Relaxed structures from a DFT study of an interstitial O2 molecule in amorphous In-Ga-Zn oxide (In:Ga:Zn = 5:1:6)

They can include metastable forms and reference structures, such as a clean host or a free molecule. Learned potentials proposed many of the starting structures, and made any amorphous part.

A periodic cell (Ga6In30O92Zn36, charge -2), relaxed in HSE06:
164
Lattice="12.6607 0 0 0 12.6607 0 0 0 12.6607" pbc="T T T"
O 8.113 1.258 0.134
O 10.138 3.741 0.15
O 8.454 11.269 0.189
Zn 2.275 2.445 0.342
O 5.585 6.819 0.311
O 2.204 11.988 0.281
O 11.251 8.021 0.401
In 2.634 9.893 0.569
Zn 5.615 2.231 0.72
O 6.861 3.72 0.684
In 3.682 5.956 0.705
In 6.313 11.391 0.784
O 6.672 9.303 0.862
O 2.313 4.354 1.028
In 11.685 0.182 1.394
In 6.796 5.613 1.422
O 3.254 7.862 1.42
O 8.603 6.879 1.531
O 11.517 10.651 1.483
O 4.403 10.508 1.63
O 12.019 2.286 1.711
Zn 5.059 8.543 1.696
Zn 9.53 10.8 1.756
Ga 10.436 3.271 1.904
O 0.641 6.719 1.863
Zn 8.217 0.915 2.14
O 2.38 1.788 2.184
Zn 0.612 4.84 2.161
Zn 2.361 12.452 2.218
Zn 7.679 8.423 2.333
O 4.745 5.099 2.35
Zn 11.624 7.699 2.354
O 9.92 12.641 2.448
O 1.836 10.017 2.479
O 6.611 12.498 2.612
O 5.454 2.42 2.664
O 8.954 2.6 2.719
In 3.458 3.511 2.924
O 11.079 4.714 2.86
O 0.429 12.521 2.877
Zn 9.483 5.87 3.193
O 5.941 7.73 3.243
In 2.061 7.884 3.151
O 8.52 9.94 3.199
Zn 7.266 3.306 3.319
O 7.564 5.226 3.326
In 0.061 10.472 3.433
In 0.579 1.946 3.494
Zn 4.068 10.453 3.582
O 1.433 3.901 3.705
O 10.37 7.507 3.849
Zn 4.775 6.289 3.927
O 0.159 8.371 3.891
O 3.468 12.3 3.905
In 5.094 0.937 4.037
O 2.837 6.103 4.06
Zn 7.389 11.336 4.084
In 10.348 0.175 4.525
O 11.367 2.016 4.549
O 3.525 8.798 4.5
O 10.977 10.777 4.568
O 8.326 0.243 4.789
Zn 10.826 3.882 4.846
O 5.758 10.564 4.766
O 3.959 2.7 4.883
Zn 5.893 8.646 4.99
In 9.48 9.2 4.987
Zn 7.673 6.091 5.109
O 7.063 2.856 5.222
Ga 1.652 5.251 5.168
O 1.134 1.115 5.333
O 9.438 5.239 5.335
In 11.906 7.083 5.407
O 7.764 8.005 5.402
O 12.437 5.061 5.497
O 1.047 10.63 5.465
Zn 2.34 12.221 5.562
Zn 5.413 3.7 5.728
O 5.703 5.681 5.686
Ga 7.551 1.313 6.04
O 5.797 0.542 6.068
Zn 2.353 2.328 6.2
O 1.313 7.131 6.162
In 2.346 9.093 6.17
O 11.092 8.687 6.393
Zn 12.155 1.455 6.529
O 8.48 10.517 6.476
Zn 5.336 11.299 6.516
O 2.158 4.215 6.606
In 11.948 10.705 6.632
O 10.952 12.577 6.568
O 3.434 10.842 6.87
O 10.819 3.152 6.986
O 5.502 8.306 7.04
O 3.071 0.808 7.205
Zn 9.659 4.978 7.199
Ga 5.357 6.508 7.315
Zn 7.445 9.058 7.26
Zn 4.856 1.399 7.636
In 12.588 4.193 7.598
O 8.358 1.135 7.67
O 5.295 3.358 7.684
O 11.186 6.038 7.805
O 0.648 2.256 7.908
In 9.219 11.865 7.924
Zn 3.399 4.25 8.111
Zn 1.675 6.853 8.092
O 3.795 6.132 8.202
O 8.599 7.852 8.203
O 2.547 8.579 8.217
O 6.004 10.704 8.273
O 8.495 4.088 8.447
In 10.666 8.162 8.431
O 10.66 10.296 8.407
O 0.517 11.131 8.377
In 2.475 11.975 8.53
In 9.873 2.385 8.704
In 4.461 9.356 8.742
Ga 6.707 3.962 8.777
O 6.354 5.832 8.793
O 1.094 5.27 9.023
O 0 7.936 9.248
O 10.636 0.228 9.336
O 4.935 0.808 9.451
Zn 1.551 2.068 9.556
O 3.094 3.308 9.739
O 11.427 3.767 9.705
Ga 11.606 11.307 9.666
In 8.062 6.71 9.781
In 11.854 5.895 9.917
In 1.376 9.362 9.923
O 3.158 10.549 9.903
O 8.172 11.678 9.945
Zn 4.569 6.433 10.041
In 6.171 11.969 9.951
O 5.331 8.16 10.19
O 2.094 0.402 10.301
O 10.214 7.048 10.317
O 6.463 3.267 10.421
Zn 4.702 2.459 10.54
O 9.442 2.141 10.72
In 1.821 4.589 10.96
O 0.189 10.768 10.99
O 10.4 10.758 11.133
Zn 8.603 10.094 11.224
In 9.466 0.095 11.338
O 3.437 5.739 11.345
O 8.09 8.299 11.271
O 0.962 2.71 11.516
O 8.229 5.552 11.492
In 11.5 2.807 11.569
Zn 0.795 12.502 11.619
Zn 3.628 12.61 11.592
O 0.166 5.6 11.727
O 5.189 11.432 11.671
In 8.17 3.453 11.784
Zn 6.233 8.307 11.878
O 1.603 8.672 11.928
O 11.613 0.644 12.04
O 4.029 1.847 12.292
In 9.521 7.042 12.33
Zn 11.64 9.867 12.357
O 6.758 0.812 12.495
Zn 0.505 7.247 12.635
